Relaxed structures from a DFT study of these cases:
- an O vacancy with added S near the interface of amorphous SiO2 on amorphous InGaZnO4 (model 2)
- an O vacancy near the interface of amorphous SiO2 on amorphous InGaZnO4 (model 2)

They can include metastable forms and reference structures, such as a clean host or a free molecule. Learned potentials proposed many of the starting structures, and made any amorphous part.

A periodic cell (Ga20In20O149SSi35Zn20, charge +3, net moment 1 μB), relaxed in r2SCAN:
245
Lattice="11 0 0 0 11 0 0 0 26.7144" pbc="T T T"
O 1.453 6.701 0.027
O 6.883 1.206 0.117
O 3.483 9.057 0.059
S 10.832 7.137 0.159
Zn 8.873 1.068 0.256
O 7.146 3.728 0.57
Zn 10.667 3.304 0.651
Zn 5.622 10.947 0.696
O 6.937 6.809 0.76
O 6.566 9.304 0.954
O 9.502 10.405 1.125
Ga 2.447 10.531 1.118
Zn 2.792 7.666 1.327
O 9.402 2.29 1.749
O 4.077 6.298 1.687
O 4.125 0.043 1.781
Zn 2.232 2.608 1.756
O 1.464 9.155 1.833
O 0.828 4.112 2.047
O 9.044 5.346 2.022
O 1.491 0.891 2.096
Zn 10.909 6.137 2.337
In 8.064 9.542 2.484
Zn 10.469 0.787 2.574
In 5.841 6.711 2.579
In 7.907 3.433 2.673
O 1.612 6.825 2.932
O 3.446 3.372 2.951
In 3.006 5.334 3.28
O 6.561 2.112 3.506
O 7.556 7.725 3.471
Ga 4.556 10.308 3.46
O 8.884 0.027 3.637
O 6.827 5.152 3.683
Ga 1.607 8.588 3.654
O 3.533 8.806 3.732
Ga 8.58 6.006 3.803
O 6.378 10.267 3.768
Zn 4.747 2.475 4.028
In 0.166 3.64 3.996
Zn 1.902 0.785 4.236
O 0.198 1.653 4.333
O 10.226 6.656 4.28
O 9.182 4.057 4.385
O 4.545 6.368 4.425
O 3.841 0.677 4.472
Ga 7.304 0.824 4.61
O 0.889 10.024 4.625
O 1.618 4.713 5.146
Zn 6.913 8.718 5.235
Zn 10.024 0.079 5.265
Ga 5.785 5.233 5.372
Ga 3.747 7.807 5.461
O 4.558 3.762 5.583
O 1.807 7.813 5.552
O 8.657 1.424 5.794
O 5.055 9.101 5.982
O 8.436 9.576 6.074
Ga 2.809 3.686 6.217
In 0.253 6.399 6.161
O 6.691 6.845 6.181
O 6.186 1.019 6.276
O 2.469 1.854 6.372
O 7.05 4.312 6.443
In 4.276 0.175 6.531
In 9.07 3.353 6.49
Ga 1.117 9.508 6.482
O 9.544 5.407 6.965
O 4.003 6.706 7.004
O 0.02 10.994 6.967
Zn 6.189 2.776 7.307
O 2.719 9.922 7.27
Zn 7.895 0.517 7.431
Ga 0.926 1.502 7.409
O 10.98 3.085 7.393
Ga 7.789 5.899 7.358
Zn 5.557 7.805 7.521
O 10.91 8.366 7.489
Ga 9.093 8.906 7.626
O 2.722 4.196 7.997
O 8.045 2.394 8.196
O 1.088 6.18 8.222
Ga 3.001 6.118 8.394
O 8.368 7.431 8.455
O 4.458 0.668 8.61
Zn 0.677 4.323 8.705
O 8.358 10.181 8.801
Zn 3.371 2.515 8.884
O 5.37 3.138 8.999
O 1.681 1.465 9.092
O 7.184 5.346 9.067
O 5.422 8.765 9.085
In 3.566 9.782 9.195
Ga 0.679 7.859 9.279
O 2.591 7.82 9.548
O 4.191 5.837 9.815
Ga 8.58 2.75 9.899
Ga 5.665 4.711 9.914
Ga 8.725 6.151 9.918
O 0.432 9.585 10.107
Zn 9.784 10.633 10.088
O 9.96 1.555 10.161
O 9.341 4.405 10.364
O 10.401 7.061 10.403
In 7.003 8.964 10.367
In 5.281 1.395 10.469
Ga 0.699 1.974 10.531
O 1.042 3.84 10.725
O 3.674 2.673 10.864
O 7.307 2.141 11.127
O 3.472 10.65 11.076
Ga 3.751 7.118 11.165
O 7.91 7.17 11.237
O 6.053 10.645 11.339
O 8.681 9.806 11.568
Ga 2.731 3.965 11.653
O 5.91 4.785 11.739
In 1.571 10.136 11.767
Zn 10.498 4.529 11.93
O 5.346 7.908 11.896
O 0.888 1.117 12.119
O 2.988 5.726 12.246
In 9.607 8.074 12.328
O 2.744 8.312 12.263
In 7.54 0.413 12.547
O 10.874 6.329 12.565
Zn 6.906 3.42 12.665
In 6.698 6.42 12.815
In 4.41 9.698 12.773
Zn 1.535 7.103 13.187
O 2.503 3.469 13.407
O 0.33 8.979 13.354
O 6.152 1.905 13.52
O 8.084 4.74 13.516
O 10.353 3.505 13.627
O 9 0.788 13.846
O 2.421 10.488 13.808
In 0.939 2.092 13.925
O 8.237 7.518 13.887
O 5.675 10.525 14.176
In 3.44 5.066 14.302
O 5.256 6.211 14.414
Si 1.135 9.849 14.528
Si 9.155 4.116 14.589
Si 5.609 1.036 14.789
O 0.15 0.067 14.985
Si 9.505 0.02 15.145
O 2.135 6.54 15.06
O 4.122 1.517 15.212
O 8.916 9.536 15.269
Si 8.176 8.121 15.397
O 8.32 3.046 15.457
O 4.016 8.227 15.636
O 9.83 5.11 15.691
Si 5.285 7.22 15.724
O 1.633 2.487 15.752
O 6.6 8.12 15.784
O 1.44 8.94 15.813
O 6.585 1.204 16.079
Si 2.511 7.771 16.095
Si 3.159 2.391 16.157
O 3.878 3.961 16.163
O 9.176 0.793 16.51
Si 7.988 1.885 16.531
O 8.912 7.321 16.569
O 5.069 6.205 16.964
Si 9.404 5.871 17.07
Si 4.648 4.723 17.445
O 3.184 1.874 17.666
O 2.535 7.482 17.665
O 5.927 3.885 17.867
O 8.218 5.105 17.852
O 8.005 2.459 18.031
O 10.599 6.106 18.125
O 0.753 0.68 18.346
Si 7.415 3.873 18.516
O 3.621 4.775 18.659
Si 2.004 1.685 18.753
O 9.878 9.648 19.145
O 1.366 3.109 19.178
Si 2.549 7.848 19.252
Si 10.818 10.958 19.473
O 2.947 9.38 19.553
Si 10.833 6.454 19.699
O 1.102 7.438 19.822
O 2.847 1.014 19.965
O 7.404 3.949 20.121
O 3.619 6.957 20.052
O 9.822 1.02 20.21
Si 3.75 5.362 20.174
O 9.625 7.314 20.374
O 0.065 5.038 20.474
Si 9.221 8.88 20.462
Si 1.205 3.885 20.588
O 0.873 10.477 20.621
Si 2.474 10.562 20.563
O 7.607 8.946 20.725
O 5.184 5.122 20.802
O 2.584 4.634 21.016
Si 6.514 4.451 21.376
Si 9.271 0.478 21.643
O 7.649 0.433 21.717
O 0.922 2.717 21.677
O 9.678 9.864 21.727
O 5.47 9.816 21.933
Si 7.071 9.908 21.942
O 3.029 10.517 22.064
O 7.315 5.556 22.222
O 6.029 3.188 22.27
O 9.92 1.396 22.803
Si 4.392 10.522 22.899
Si 0.361 2.091 23.036
O 5.015 0.954 23.328
O 9.565 4.959 23.381
O 8.902 7.423 23.413
Si 8.256 5.928 23.476
O 7.485 9.554 23.486
Si 5.407 2.493 23.559
O 1.265 1.059 23.936
O 3.998 3.156 24.107
O 0.382 3.292 24.114
Si 8.693 8.795 24.247
O 4.057 9.752 24.282
O 0.903 5.789 24.377
Si 10.696 4.683 24.461
O 9.983 9.678 24.603
O 6.492 2.713 24.768
O 3.105 7.288 24.802
O 7.49 5.703 24.862
Si 2.149 6.114 25.322
Si 4.009 8.549 25.333
Si 1.115 1.23 25.543
O 5.528 8.027 25.525
Si 3.489 3.303 25.621
O 2.949 4.809 25.831
O 8.151 8.378 25.772
O 10.105 4.52 25.978
O 2.264 2.308 26.146
O 10.68 1.627 26.186
O 1.504 10.777 26.199
Si 6.311 2.683 26.373
Si 6.759 8.117 26.535
In 10.788 9.547 26.465
O 4.698 2.874 26.642
In 8.295 5.403 26.689

A periodic cell (Ga20In20O149SSi35Zn20, charge +4), relaxed in r2SCAN:
245
Lattice="11 0 0 0 11 0 0 0 26.7144" pbc="T T T"
O 4.732 3.056 0.004
O 3.584 9.066 0.143
O 6.924 1.322 0.22
Zn 8.922 0.958 0.251
Zn 10.502 3.322 0.439
O 7.215 3.851 0.577
O 6.68 6.83 0.663
Zn 5.736 0.019 0.859
O 6.789 9.42 0.881
O 9.694 10.379 1.098
Ga 2.518 10.526 1.142
Zn 2.903 7.633 1.304
Zn 0.66 5.965 1.355
Zn 2.223 2.585 1.609
O 9.371 2.337 1.704
O 4.019 6.156 1.731
O 1.413 9.107 1.75
O 4.171 0.043 1.834
O 0.755 4.085 1.793
S 9.826 7.439 1.78
O 9.015 5.997 1.919
O 1.538 0.854 2.114
Zn 10.506 0.772 2.477
In 8.218 9.408 2.499
In 5.79 6.66 2.573
In 7.825 3.338 2.691
O 1.547 6.727 2.934
O 3.199 3.292 3.047
In 3.009 5.304 3.408
O 6.464 2.044 3.475
O 7.387 7.688 3.534
Ga 4.543 10.231 3.502
O 8.872 0.021 3.582
O 6.838 5.093 3.611
Ga 1.52 8.504 3.629
O 3.465 8.74 3.637
O 6.374 10.217 3.73
In 0.198 3.7 3.809
Zn 4.639 2.409 3.987
Ga 8.531 6.071 3.95
Zn 1.88 0.823 4.236
O 0.153 1.717 4.217
O 9.217 4.185 4.187
O 4.545 6.359 4.434
O 3.82 0.608 4.491
Ga 7.243 0.746 4.567
O 0.848 10.009 4.558
O 9.892 6.927 4.751
O 1.548 4.71 5.125
Zn 10.054 0.154 5.164
Zn 6.853 8.685 5.231
Ga 5.764 5.169 5.344
O 4.491 3.758 5.481
O 1.76 7.796 5.507
Ga 3.685 7.782 5.457
O 8.625 1.432 5.695
O 4.995 9.071 5.923
O 8.298 9.64 6.118
Ga 2.749 3.654 6.181
In 0.207 6.376 6.238
O 6.634 6.744 6.173
O 6.172 0.969 6.253
O 2.389 1.827 6.28
In 9.086 3.302 6.442
O 7.054 4.216 6.368
Ga 1.067 9.501 6.434
In 4.254 0.13 6.535
O 10.992 0.019 6.88
O 3.923 6.707 7.003
O 9.522 5.274 7.133
O 2.669 9.9 7.245
Zn 6.208 2.696 7.301
Ga 7.737 5.807 7.35
Zn 7.909 0.415 7.359
Ga 0.911 1.505 7.413
O 10.943 3.059 7.417
Zn 5.509 7.743 7.51
O 10.879 8.36 7.465
Ga 9.047 8.85 7.592
O 2.807 4.143 7.934
O 8.024 2.3 8.155
O 1.046 6.099 8.222
Ga 2.956 6.011 8.384
O 8.241 7.392 8.366
O 4.412 0.66 8.598
Zn 0.127 4.442 8.81
O 8.375 10.132 8.796
Zn 3.376 2.516 8.866
O 5.365 3.094 8.976
O 5.414 8.801 9.014
O 1.71 1.458 9.073
O 7.188 5.231 9.064
In 3.515 9.734 9.178
Ga 0.658 7.856 9.26
O 2.566 7.765 9.529
O 4.188 5.801 9.79
Ga 8.717 6.156 9.843
Ga 8.587 2.695 9.861
Ga 5.65 4.673 9.934
O 0.487 9.608 10.042
O 9.979 1.51 10.095
Zn 9.788 10.576 10.088
O 9.481 4.376 10.179
O 10.326 7.087 10.262
In 6.981 8.913 10.348
In 5.269 1.325 10.483
Ga 0.7 1.973 10.508
O 3.707 2.683 10.823
O 1.035 3.817 10.757
O 7.32 2.127 11.098
Ga 3.72 7.08 11.143
O 3.485 10.606 11.062
O 7.875 7.105 11.187
O 6.068 10.602 11.318
O 8.688 9.732 11.54
Ga 2.714 3.94 11.644
O 5.901 4.733 11.748
O 5.324 7.879 11.845
In 1.562 10.117 11.751
Zn 10.536 4.6 11.94
O 0.909 1.105 12.084
O 2.982 5.69 12.23
In 9.633 7.972 12.279
O 2.718 8.266 12.253
In 7.542 0.349 12.539
Zn 6.927 3.382 12.681
O 10.839 6.306 12.714
In 6.696 6.391 12.795
In 4.385 9.634 12.79
Zn 1.487 7.067 13.196
O 0.332 9.014 13.302
O 2.578 3.4 13.392
O 6.123 1.86 13.471
O 8.113 4.725 13.478
O 10.363 3.477 13.602
O 9.023 0.74 13.797
O 8.202 7.528 13.837
O 2.452 10.47 13.781
In 0.94 2.075 13.896
O 5.666 10.495 14.145
In 3.459 5.052 14.278
O 5.269 6.207 14.386
Si 1.151 9.84 14.49
Si 9.178 4.101 14.57
Si 5.597 1.004 14.763
O 0.182 0.073 14.952
O 2.161 6.514 15.046
Si 9.534 10.986 15.106
O 4.129 1.494 15.242
O 8.971 9.496 15.253
O 8.305 3.016 15.388
Si 8.178 8.103 15.358
O 4.027 8.233 15.569
O 1.643 2.512 15.712
O 9.838 5.05 15.72
Si 5.299 7.229 15.69
O 6.603 8.142 15.752
O 1.441 8.916 15.764
O 6.606 1.155 16.024
Si 3.163 2.405 16.15
O 3.881 3.97 16.137
Si 2.53 7.765 16.05
O 9.202 0.777 16.456
Si 8.001 1.851 16.468
O 8.879 7.265 16.522
O 5.084 6.215 16.93
Si 9.397 5.847 17.079
Si 4.657 4.736 17.415
O 2.575 7.498 17.62
O 3.135 1.946 17.677
O 5.928 3.867 17.799
O 8.229 5.066 17.877
O 8.009 2.414 17.968
O 10.561 6.157 18.153
O 0.728 0.78 18.423
Si 7.405 3.813 18.468
O 3.639 4.81 18.637
Si 1.999 1.765 18.809
Si 2.587 7.908 19.192
O 1.374 3.174 19.289
O 9.849 9.777 19.28
O 2.989 9.448 19.454
Si 10.843 0.049 19.583
Si 10.858 6.547 19.707
O 1.136 7.524 19.762
O 2.881 1.076 19.984
O 3.661 7.028 20.002
O 7.346 3.786 20.072
Si 3.791 5.436 20.135
O 9.914 1.126 20.391
O 9.695 7.418 20.445
O 0.11 5.157 20.519
Si 2.553 10.591 20.524
Si 9.291 8.974 20.616
O 0.954 10.502 20.648
Si 1.244 4.008 20.666
O 5.243 5.186 20.723
O 2.647 4.741 21.031
O 7.703 9.01 21.007
Si 6.529 4.441 21.294
Si 9.379 0.568 21.82
O 0.956 2.932 21.848
O 9.814 9.957 21.872
O 7.76 0.502 21.966
O 7.476 5.538 21.99
O 3.201 10.466 21.979
O 6.009 3.311 22.328
Si 7.244 9.967 22.255
O 5.657 9.804 22.369
O 10.016 1.499 22.983
Si 4.416 10.604 22.996
Si 0.427 2.262 23.19
O 4.935 1.096 23.328
Si 8.274 5.872 23.327
O 9.617 4.944 23.397
O 8.915 7.366 23.355
Si 5.381 2.608 23.604
O 7.836 9.661 23.768
O 1.382 1.204 24.008
O 4.007 3.31 24.193
O 0.407 3.421 24.34
O 0.953 5.963 24.341
Si 8.898 8.611 24.373
O 3.898 9.959 24.395
Si 10.76 4.875 24.498
O 7.358 5.587 24.614
O 6.484 2.737 24.818
O 3.241 7.359 24.808
O 10.327 9.155 24.849
Si 4.04 8.68 25.343
Si 2.155 6.306 25.364
O 5.625 8.332 25.414
Si 1.191 1.223 25.613
Si 3.488 3.445 25.701
O 8.229 8.04 25.806
O 2.83 4.907 25.911
O 10.138 4.938 26.06
O 10.725 1.633 26.194
O 2.33 2.342 26.245
O 1.573 10.77 26.238
Si 6.332 2.773 26.419
In 8.112 5.572 26.463
Si 6.771 8.202 26.508
O 1.445 7.03 26.657
In 0.1 9.19 26.697

A periodic cell (Ga20In20O149SSi35Zn20, charge +4), relaxed in r2SCAN:
245
Lattice="11 0 0 0 11 0 0 0 26.7144" pbc="T T T"
O 1.436 6.715 0.024
O 6.878 1.225 0.128
O 3.45 9.055 0.07
S 10.823 7.162 0.154
Zn 8.863 1.088 0.253
Zn 10.664 3.321 0.648
O 7.138 3.743 0.579
Zn 5.619 10.958 0.689
O 6.936 6.821 0.77
O 6.559 9.313 0.962
O 9.495 10.421 1.141
Ga 2.437 10.542 1.127
Zn 2.762 7.68 1.338
Zn 2.242 2.609 1.721
O 4.052 6.309 1.679
O 4.123 0.043 1.782
O 9.406 2.301 1.758
O 1.45 9.174 1.86
O 0.837 4.129 2.041
O 9.047 5.356 2.026
O 1.499 0.9 2.123
Zn 10.894 6.149 2.331
Zn 10.485 0.791 2.549
In 8.059 9.538 2.484
In 5.823 6.707 2.57
In 7.896 3.433 2.665
O 1.597 6.843 2.916
O 3.434 3.359 2.954
In 2.978 5.324 3.255
O 6.572 2.103 3.522
O 7.547 7.722 3.478
Ga 4.55 10.301 3.454
O 8.894 0.02 3.66
O 6.815 5.146 3.668
Ga 1.595 8.606 3.675
O 3.521 8.805 3.743
Ga 8.566 6.011 3.796
O 6.376 10.254 3.77
Zn 4.746 2.458 4.009
In 0.151 3.648 3.971
Zn 1.907 0.842 4.307
O 0.164 1.662 4.322
O 10.219 6.642 4.294
O 9.169 4.055 4.394
O 4.516 6.344 4.417
O 3.858 0.662 4.493
Ga 7.295 0.797 4.61
O 0.859 10.046 4.653
O 1.608 4.717 5.127
Zn 10.057 0.091 5.246
Zn 6.9 8.69 5.241
Ga 5.771 5.21 5.347
O 1.791 7.822 5.543
Ga 3.731 7.783 5.464
O 4.573 3.723 5.581
O 8.669 1.386 5.812
O 5.05 9.078 5.983
O 8.4 9.583 6.091
Ga 2.803 3.683 6.191
In 0.258 6.382 6.165
O 6.654 6.808 6.164
O 6.203 0.995 6.284
O 2.39 1.86 6.293
O 7.047 4.286 6.428
In 4.298 0.123 6.538
In 9.054 3.352 6.473
Ga 1.1 9.516 6.503
O 0.012 0.032 6.967
O 9.536 5.405 7.031
O 3.968 6.708 7.018
Zn 6.155 2.761 7.279
O 2.71 9.919 7.278
Zn 7.91 0.471 7.433
Ga 0.907 1.561 7.419
O 10.917 3.108 7.448
Ga 7.75 5.873 7.354
Zn 5.532 7.781 7.536
O 10.889 8.359 7.468
Ga 9.068 8.877 7.632
O 2.81 4.158 7.957
O 7.985 2.364 8.187
O 1.073 6.125 8.212
Ga 2.981 6.033 8.396
O 8.234 7.439 8.415
O 4.439 0.681 8.614
Zn 0.2 4.47 8.835
O 8.382 10.171 8.809
Zn 3.395 2.534 8.887
O 5.365 3.126 8.998
O 1.723 1.503 9.078
O 7.216 5.262 9.078
O 5.426 8.809 9.062
In 3.538 9.756 9.209
Ga 0.677 7.857 9.267
O 2.584 7.78 9.551
O 4.199 5.816 9.816
Ga 8.61 2.732 9.877
Ga 5.677 4.71 9.947
Ga 8.735 6.179 9.866
O 9.995 1.535 10.097
O 0.506 9.617 10.054
Zn 9.814 10.597 10.099
O 9.513 4.403 10.184
O 10.347 7.099 10.279
In 6.997 8.921 10.384
In 5.305 1.345 10.493
Ga 0.717 1.992 10.524
O 3.722 2.683 10.848
O 1.063 3.838 10.775
O 7.344 2.147 11.111
O 3.497 10.623 11.091
Ga 3.736 7.099 11.169
O 7.897 7.116 11.222
O 6.09 10.622 11.344
O 8.715 9.748 11.553
Ga 2.746 3.961 11.665
O 5.915 4.754 11.763
In 1.573 10.121 11.777
O 5.341 7.896 11.877
Zn 10.563 4.626 11.951
O 0.917 1.113 12.095
O 3.006 5.707 12.263
In 9.651 7.985 12.307
O 2.736 8.283 12.285
In 7.58 0.366 12.553
Zn 6.938 3.398 12.689
O 10.863 6.324 12.74
In 6.707 6.408 12.829
In 4.405 9.659 12.818
Zn 1.508 7.086 13.24
O 0.345 9.027 13.338
O 2.593 3.415 13.411
O 6.167 1.865 13.488
O 8.125 4.74 13.481
O 10.373 3.483 13.602
O 9.051 0.773 13.82
O 2.46 10.489 13.809
In 0.95 2.084 13.908
O 8.21 7.557 13.863
O 5.702 10.502 14.175
In 3.468 5.063 14.318
O 5.279 6.221 14.422
Si 1.164 9.855 14.526
Si 9.189 4.113 14.57
Si 5.633 1.016 14.781
O 0.193 0.086 14.991
Si 9.542 0.021 15.139
O 2.179 6.528 15.092
O 4.151 1.503 15.215
O 8.948 9.543 15.277
O 8.318 3.045 15.411
Si 8.195 8.129 15.386
O 4.043 8.241 15.638
O 1.672 2.532 15.717
O 9.859 5.075 15.697
Si 5.311 7.23 15.737
O 6.626 8.127 15.809
O 1.461 8.931 15.799
O 6.616 1.198 16.06
Si 3.194 2.394 16.149
Si 2.542 7.776 16.109
O 3.919 3.953 16.164
O 9.21 0.818 16.489
Si 8.011 1.898 16.51
O 8.952 7.306 16.526
O 5.082 6.209 16.968
Si 9.426 5.863 17.059
Si 4.665 4.729 17.456
O 3.162 1.863 17.652
O 2.562 7.51 17.68
O 8.224 5.118 17.842
O 5.937 3.89 17.889
O 8.028 2.477 18.007
O 10.609 6.105 18.126
O 0.742 0.686 18.345
Si 7.434 3.883 18.515
O 3.616 4.783 18.65
Si 1.992 1.689 18.753
O 9.873 9.655 19.147
O 1.36 3.114 19.179
Si 2.556 7.857 19.271
Si 10.806 10.968 19.474
O 2.95 9.386 19.587
Si 10.836 6.461 19.699
O 1.102 7.449 19.823
O 2.842 1.022 19.962
O 7.431 3.948 20.122
O 3.62 6.956 20.068
O 9.808 1.027 20.212
Si 3.752 5.361 20.17
O 9.622 7.319 20.371
O 0.07 5.048 20.48
Si 9.214 8.883 20.459
Si 1.206 3.892 20.59
O 0.865 10.501 20.628
Si 2.469 10.577 20.578
O 7.6 8.953 20.726
O 5.194 5.109 20.777
O 2.592 4.628 21.015
Si 6.522 4.45 21.366
Si 9.263 0.484 21.645
O 7.642 0.436 21.727
O 0.919 2.727 21.684
O 9.672 9.867 21.727
O 5.451 9.832 21.933
Si 7.054 9.914 21.938
O 3.015 10.549 22.084
O 7.306 5.565 22.219
O 6.035 3.194 22.271
O 9.917 1.398 22.807
Si 4.383 10.539 22.91
Si 0.354 2.098 23.037
O 5.016 0.964 23.348
O 9.546 4.957 23.388
O 8.9 7.426 23.42
Si 8.243 5.934 23.473
O 7.459 9.547 23.483
Si 5.407 2.506 23.559
O 1.26 1.069 23.946
O 3.996 3.17 24.109
O 0.37 3.294 24.127
Si 8.673 8.802 24.239
O 4.052 9.768 24.298
O 0.888 5.799 24.375
Si 10.685 4.69 24.459
O 9.954 9.703 24.592
O 6.489 2.733 24.775
O 3.089 7.301 24.801
O 7.473 5.72 24.862
Si 2.136 6.124 25.315
Si 3.992 8.557 25.338
Si 1.109 1.246 25.547
O 5.508 8.033 25.547
Si 3.484 3.319 25.619
O 2.934 4.821 25.834
O 8.141 8.392 25.774
O 10.101 4.541 25.985
O 10.673 1.637 26.2
O 2.259 2.321 26.16
O 1.489 10.792 26.214
Si 6.303 2.7 26.376
In 10.762 9.572 26.442
Si 6.75 8.126 26.539
O 4.689 2.892 26.649
In 8.285 5.414 26.68

A periodic cell (Ga20In20O149SSi35Zn20, charge +4), relaxed in r2SCAN:
245
Lattice="11 0 0 0 11 0 0 0 26.7144" pbc="T T T"
O 4.702 3.07 0.022
O 1.359 6.957 0.043
In 0.028 9.13 0.07
O 3.501 9.082 0.135
Zn 8.907 1.002 0.252
O 6.904 1.35 0.253
Zn 10.511 3.324 0.474
O 7.206 3.89 0.59
O 6.479 6.786 0.551
Zn 5.696 0.046 0.838
O 6.614 9.37 0.911
O 9.619 10.399 1.099
Ga 2.474 10.525 1.145
S 9.304 7.241 1.162
Zn 2.848 7.631 1.3
Zn 0.548 5.931 1.494
Zn 2.264 2.572 1.634
O 4.135 0.055 1.828
O 9.373 2.353 1.752
O 0.804 4.021 1.822
O 3.989 6.199 1.773
O 1.395 9.107 1.794
O 1.52 0.858 2.136
O 9.6 6.009 2.279
In 8.178 9.412 2.422
Zn 10.488 0.774 2.498
In 5.811 6.671 2.555
In 7.877 3.407 2.733
O 1.47 6.733 3.007
O 3.234 3.305 3.08
In 2.997 5.332 3.418
O 6.52 2.086 3.5
O 7.442 7.709 3.512
Ga 4.546 10.238 3.481
O 6.939 5.155 3.601
O 8.888 10.97 3.607
Ga 1.531 8.508 3.663
O 3.475 8.745 3.669
O 6.379 10.231 3.712
In 0.246 3.669 3.836
Zn 4.682 2.419 3.997
Ga 8.667 6.163 3.998
Zn 1.901 0.815 4.236
O 0.166 1.694 4.266
O 9.297 4.221 4.294
O 4.585 6.35 4.438
O 3.844 0.614 4.488
Ga 7.274 0.744 4.552
O 0.861 10.009 4.595
O 9.804 7.097 5.021
O 1.593 4.709 5.146
Zn 10.079 0.116 5.176
Zn 6.897 8.691 5.218
Ga 5.83 5.186 5.334
O 4.577 3.746 5.527
O 1.798 7.803 5.548
Ga 3.725 7.785 5.466
O 8.664 1.413 5.705
O 5.041 9.072 5.931
O 6.206 0.978 6.243
Ga 2.812 3.656 6.183
O 6.679 6.755 6.182
O 8.31 9.662 6.151
O 2.443 1.83 6.296
In 0.243 6.387 6.282
In 9.131 3.307 6.434
O 7.12 4.232 6.359
In 4.291 0.132 6.529
Ga 1.104 9.497 6.466
O 0.02 0.018 6.9
O 3.961 6.715 7.015
O 9.579 5.25 7.249
Zn 6.22 2.721 7.262
O 2.708 9.916 7.26
Zn 7.941 0.413 7.357
Ga 0.954 1.504 7.409
O 10.973 3.044 7.421
Ga 7.792 5.817 7.354
Zn 5.553 7.749 7.512
O 10.924 8.376 7.52
Ga 9.089 8.842 7.594
O 2.853 4.142 7.936
O 8.024 2.293 8.15
O 1.091 6.1 8.252
Ga 2.994 6.005 8.387
O 8.269 7.403 8.387
O 4.453 0.663 8.602
Zn 0.092 4.462 8.786
O 8.409 10.135 8.801
Zn 3.414 2.514 8.862
O 5.397 3.101 8.96
O 5.447 8.805 9.018
O 1.749 1.459 9.077
O 7.207 5.241 9.064
In 3.555 9.74 9.186
Ga 0.694 7.856 9.291
O 2.602 7.779 9.551
O 4.208 5.798 9.802
Ga 8.603 2.691 9.857
Ga 5.674 4.677 9.934
Ga 8.738 6.149 9.853
O 10.001 1.513 10.081
O 0.506 9.603 10.075
Zn 9.817 10.579 10.091
O 9.489 4.367 10.201
O 10.356 7.071 10.281
In 7.017 8.91 10.344
In 5.301 1.321 10.485
Ga 0.721 1.984 10.496
O 3.753 2.703 10.816
O 1.056 3.82 10.763
O 7.34 2.122 11.098
Ga 3.739 7.087 11.147
O 3.515 10.616 11.07
O 7.902 7.106 11.196
O 6.096 10.594 11.32
O 8.717 9.734 11.541
Ga 2.736 3.947 11.636
O 5.926 4.734 11.748
O 5.346 7.877 11.846
In 1.592 10.128 11.764
Zn 10.561 4.601 11.942
O 0.923 1.111 12.074
O 2.994 5.697 12.232
In 9.657 7.974 12.288
O 2.746 8.274 12.27
In 7.565 0.345 12.542
Zn 6.947 3.382 12.68
O 10.864 6.307 12.721
In 6.715 6.393 12.799
In 4.414 9.633 12.791
Zn 1.507 7.08 13.207
O 0.355 9.012 13.314
O 2.608 3.397 13.383
O 6.144 1.856 13.467
O 8.125 4.726 13.486
O 10.378 3.48 13.605
O 9.043 0.735 13.802
O 8.222 7.529 13.842
O 2.467 10.483 13.789
In 0.955 2.078 13.883
O 5.688 10.493 14.148
In 3.474 5.059 14.273
O 5.282 6.216 14.387
Si 1.171 9.846 14.5
Si 9.191 4.099 14.575
Si 5.614 1.004 14.76
O 0.2 0.077 14.96
O 2.178 6.518 15.051
Si 9.552 10.983 15.113
O 4.142 1.495 15.227
O 8.994 9.491 15.26
O 8.322 3.008 15.388
Si 8.194 8.102 15.364
O 4.042 8.234 15.589
O 1.659 2.537 15.692
O 9.847 5.046 15.728
Si 5.315 7.231 15.696
O 6.617 8.147 15.752
O 1.461 8.923 15.774
O 6.616 1.157 16.025
Si 3.179 2.413 16.13
O 3.906 3.97 16.122
Si 2.544 7.765 16.063
O 9.21 0.771 16.462
Si 8.012 1.848 16.47
O 8.884 7.259 16.529
O 5.106 6.212 16.933
Si 9.4 5.839 17.087
Si 4.668 4.734 17.412
O 2.575 7.491 17.631
O 3.13 1.946 17.652
O 5.929 3.859 17.81
O 8.229 5.06 17.884
O 8.017 2.41 17.969
O 10.564 6.149 18.159
O 0.719 0.766 18.377
Si 7.408 3.804 18.476
O 3.626 4.807 18.613
Si 1.978 1.762 18.769
O 1.345 3.168 19.248
Si 2.583 7.894 19.206
O 9.835 9.764 19.241
Si 10.827 0.041 19.537
O 2.988 9.433 19.469
Si 10.85 6.536 19.715
O 1.131 7.51 19.776
O 2.862 1.077 19.942
O 3.653 7.006 20.01
O 7.349 3.765 20.079
Si 3.774 5.41 20.122
O 9.898 1.13 20.327
O 9.682 7.416 20.438
O 0.093 5.138 20.522
Si 2.538 10.6 20.505
Si 1.223 3.979 20.642
Si 9.268 8.974 20.584
O 0.936 10.506 20.611
O 5.222 5.138 20.701
O 2.627 4.709 21.006
O 7.677 9.016 20.972
Si 6.527 4.442 21.289
Si 9.346 0.584 21.754
O 0.955 2.873 21.801
O 9.791 9.974 21.823
O 7.723 0.523 21.864
O 7.462 5.591 21.918
O 3.179 10.527 21.962
Si 7.207 9.999 22.2
O 6.032 3.336 22.362
O 5.622 9.825 22.352
O 9.98 1.498 22.928
Si 4.387 10.631 22.993
Si 0.403 2.233 23.154
Si 8.233 5.929 23.273
O 4.947 1.106 23.353
O 9.556 4.978 23.373
O 8.867 7.423 23.36
Si 5.383 2.626 23.627
O 7.829 9.748 23.705
O 1.329 1.177 24.008
O 3.997 3.314 24.204
O 0.377 3.416 24.266
O 0.853 5.957 24.403
Si 8.836 8.68 24.371
O 3.799 9.981 24.364
Si 10.683 4.837 24.485
O 7.26 5.643 24.518
O 3.087 7.381 24.845
O 6.473 2.767 24.851
O 10.261 9.17 24.913
O 5.498 8.359 25.35
Si 3.915 8.704 25.322
Si 2.054 6.284 25.425
Si 1.143 1.205 25.616
Si 3.455 3.438 25.706
O 8.067 8.184 25.767
O 2.784 4.893 25.916
O 10.028 4.807 26.016
O 10.685 1.654 26.188
O 2.308 2.315 26.236
In 8.027 5.594 26.346
O 1.489 10.755 26.267
Si 6.311 2.803 26.454
Si 6.609 8.204 26.474
